Relaxed structures from a DFT study of one Ir atom on free-standing monolayer 1T-HfS2 with two S vacancies, one in each face and as close as they can be

They can include metastable forms and reference structures, such as a clean host or a free molecule. Learned potentials proposed many of the starting structures, and made any amorphous part.

A slab (Hf16IrS30, net moment 3 μB), relaxed in r2SCAN+rVV10:
47
Lattice="14.5334 0 0 -7.2667 12.5863 0 0 0 17" pbc="T T F"
S 2.744 5.775 6.945
S -0.895 12.08 6.944
S 0.851 2.615 6.99
S 4.537 2.622 7.025
S 8.197 2.611 7.041
S -0.917 5.756 6.96
S 6.358 5.797 7.041
S 9.969 5.757 6.963
S -2.742 8.917 6.959
S 0.924 8.927 6.98
S -4.578 12.02 6.988
S 11.866 2.576 7.078
S 4.542 9.019 7.111
S 8.162 8.991 7.077
S 2.813 12.014 7.111
Hf 6.322 1.592 8.443
Hf 4.538 4.683 8.443
Hf 11.776 4.744 8.396
Hf 0.945 4.76 8.387
Hf 2.695 7.805 8.425
Hf 9.994 7.829 8.395
Hf -0.923 7.861 8.359
Hf -2.674 11.028 8.385
Hf 0.837 11.022 8.424
Hf 2.601 1.504 8.483
Hf 10 1.573 8.473
Hf 8.166 4.717 8.482
Hf 6.36 7.877 8.473
Hf -0.814 1.781 8.661
Hf -6.133 10.994 8.659
Hf 4.276 10.863 8.776
S -2.715 6.826 9.843
S 0.876 6.816 9.842
S -0.928 9.941 9.841
S 4.54 0.494 9.867
S 8.16 0.514 9.884
S 11.888 0.495 9.876
S 2.696 3.688 9.868
S 6.351 3.669 9.904
S 10.004 3.685 9.891
S 4.523 6.814 9.884
S 8.191 6.826 9.89
S 6.371 10.052 9.875
Ir 0.888 0.514 10.04
S -0.887 3.79 9.97
S -4.43 9.927 9.968
S 2.555 9.868 10.056

A slab (Hf16IrS30, net moment 3 μB), relaxed in r2SCAN+rVV10:
47
Lattice="14.5334 0 0 -7.2667 12.5863 0 0 0 17" pbc="T T F"
S 11.621 2.694 6.713
S 1.082 2.86 6.727
S -0.932 5.936 6.883
S 8.058 2.605 7.017
S 9.867 5.794 6.97
S 2.822 5.904 6.995
S 4.544 2.622 7.067
S 6.336 5.738 7.122
S -2.822 9.025 7.149
S 0.947 9 7.084
S 8.103 8.802 7.195
S -1.016 12.045 7.187
S 4.629 9.018 7.268
S 2.923 11.989 7.297
S -4.998 12.031 7.543
Hf -0.916 2.025 7.899
Hf 9.85 1.686 8.304
Hf -2.772 4.826 8.274
Hf 0.913 4.889 8.283
Hf -0.94 7.929 8.441
Hf 2.688 1.755 8.464
Hf 4.528 4.738 8.549
Hf 8.155 4.724 8.547
Hf 0.867 11.062 8.549
Hf 6.285 1.567 8.629
Hf 10.036 7.707 8.583
Hf 2.697 7.857 8.552
Hf 6.309 7.696 8.691
Hf -2.776 11.006 8.737
Hf 4.465 10.825 8.927
Ir 0.457 0.209 8.977
Hf 8.256 10.363 8.991
S -0.892 3.71 9.628
S 12.75 0.437 9.701
S 10.09 3.622 9.82
S 2.574 3.747 9.89
S -2.633 6.725 9.933
S 0.852 6.829 9.893
S 4.411 0.628 10.015
S 8.25 0.619 9.956
S 6.327 3.694 9.999
S -0.893 9.976 10.016
S 8.217 6.677 10.073
S 4.439 6.753 10.085
S 2.614 9.948 10.161
S -4.352 9.739 10.284
S 6.29 9.717 10.287

A slab (Hf16IrS30, net moment 3 μB), relaxed in r2SCAN+rVV10:
47
Lattice="14.5334 0 0 -7.2667 12.5863 0 0 0 17" pbc="T T F"
S 0.88 2.593 6.968
S 4.577 2.645 6.959
S 11.672 2.625 6.967
S 9.946 5.745 6.955
S -0.931 5.763 6.952
S 2.745 5.804 7
S 8.107 8.799 6.967
S -2.743 8.903 6.952
S 0.939 8.936 7.022
S -4.583 12.056 6.968
S -0.87 12.066 7
S 8.153 2.607 7.058
S 6.332 5.761 7.057
S 4.563 9.016 7.139
S 2.821 12.033 7.138
Hf 2.845 1.645 8.258
Hf -0.994 1.832 8.368
Hf 0.903 4.765 8.395
Hf 11.746 4.772 8.416
Hf 10.004 7.79 8.415
Hf -0.911 7.868 8.371
Hf -6.18 10.813 8.367
Hf -2.691 10.99 8.395
Hf 6.406 1.562 8.491
Hf 10.011 1.574 8.549
Hf 8.146 4.705 8.482
Hf 4.554 4.77 8.491
Hf 2.72 7.864 8.481
Hf 6.366 7.886 8.549
Hf 0.902 11.013 8.481
Hf 4.471 10.974 8.729
Ir 6.642 12.228 9.542
S 4.444 0.525 9.818
S 2.674 3.591 9.818
S 8.119 0.503 9.946
S -0.908 3.728 9.89
S 6.335 3.66 9.926
S 9.993 3.725 9.911
S -2.705 6.832 9.853
S 0.877 6.811 9.863
S 4.493 6.783 9.946
S 8.22 6.795 9.911
S -4.495 9.941 9.889
S -0.932 9.944 9.863
S 11.722 0.669 10.048
S 6.438 9.821 10.048
S 2.667 9.933 10.046

A slab (Hf16IrS30, net moment 3 μB), relaxed in r2SCAN+rVV10:
47
Lattice="14.5334 0 0 -7.2667 12.5863 0 0 0 17" pbc="T T F"
S 1.229 2.995 6.525
S 11.61 2.626 6.868
S 4.732 2.662 6.914
S -0.942 5.884 6.879
S 2.904 5.929 6.956
S 6.502 5.787 7.132
S 9.969 5.83 7.117
S 0.98 8.932 7.134
S 8.246 2.547 7.196
S -0.905 11.949 7.233
S -2.773 8.994 7.254
S 4.69 8.999 7.333
S 2.919 11.97 7.288
S 8.168 8.985 7.404
Hf -0.725 1.965 7.61
S 1.066 0.055 7.859
Hf 2.847 1.913 8.187
Hf 0.988 4.891 8.221
Hf -2.695 4.737 8.407
Hf 4.651 4.793 8.457
Hf -0.843 7.788 8.5
Hf 6.428 1.552 8.569
Hf 8.232 4.659 8.624
Hf 2.794 7.867 8.567
Hf 1.009 10.974 8.609
Hf 10.085 1.498 8.683
Hf 10.044 7.758 8.724
Hf 6.364 7.723 8.774
Hf -2.47 10.836 8.846
Hf 4.527 10.931 8.971
Hf 8.066 10.582 9.196
Ir 13.672 0.172 9.344
S -0.727 3.478 9.523
S 4.285 0.557 9.717
S 2.687 3.683 9.768
S 0.952 6.752 9.902
S 8.19 0.526 10.05
S 6.351 3.641 9.998
S 10.169 3.674 9.983
S -2.592 6.715 9.999
S 4.494 6.695 10.083
S 8.266 6.693 10.151
S -0.765 9.856 10.166
S 2.646 9.866 10.199
S -4.396 9.934 10.28
S 11.674 0.449 10.422
S 6.23 9.651 10.475
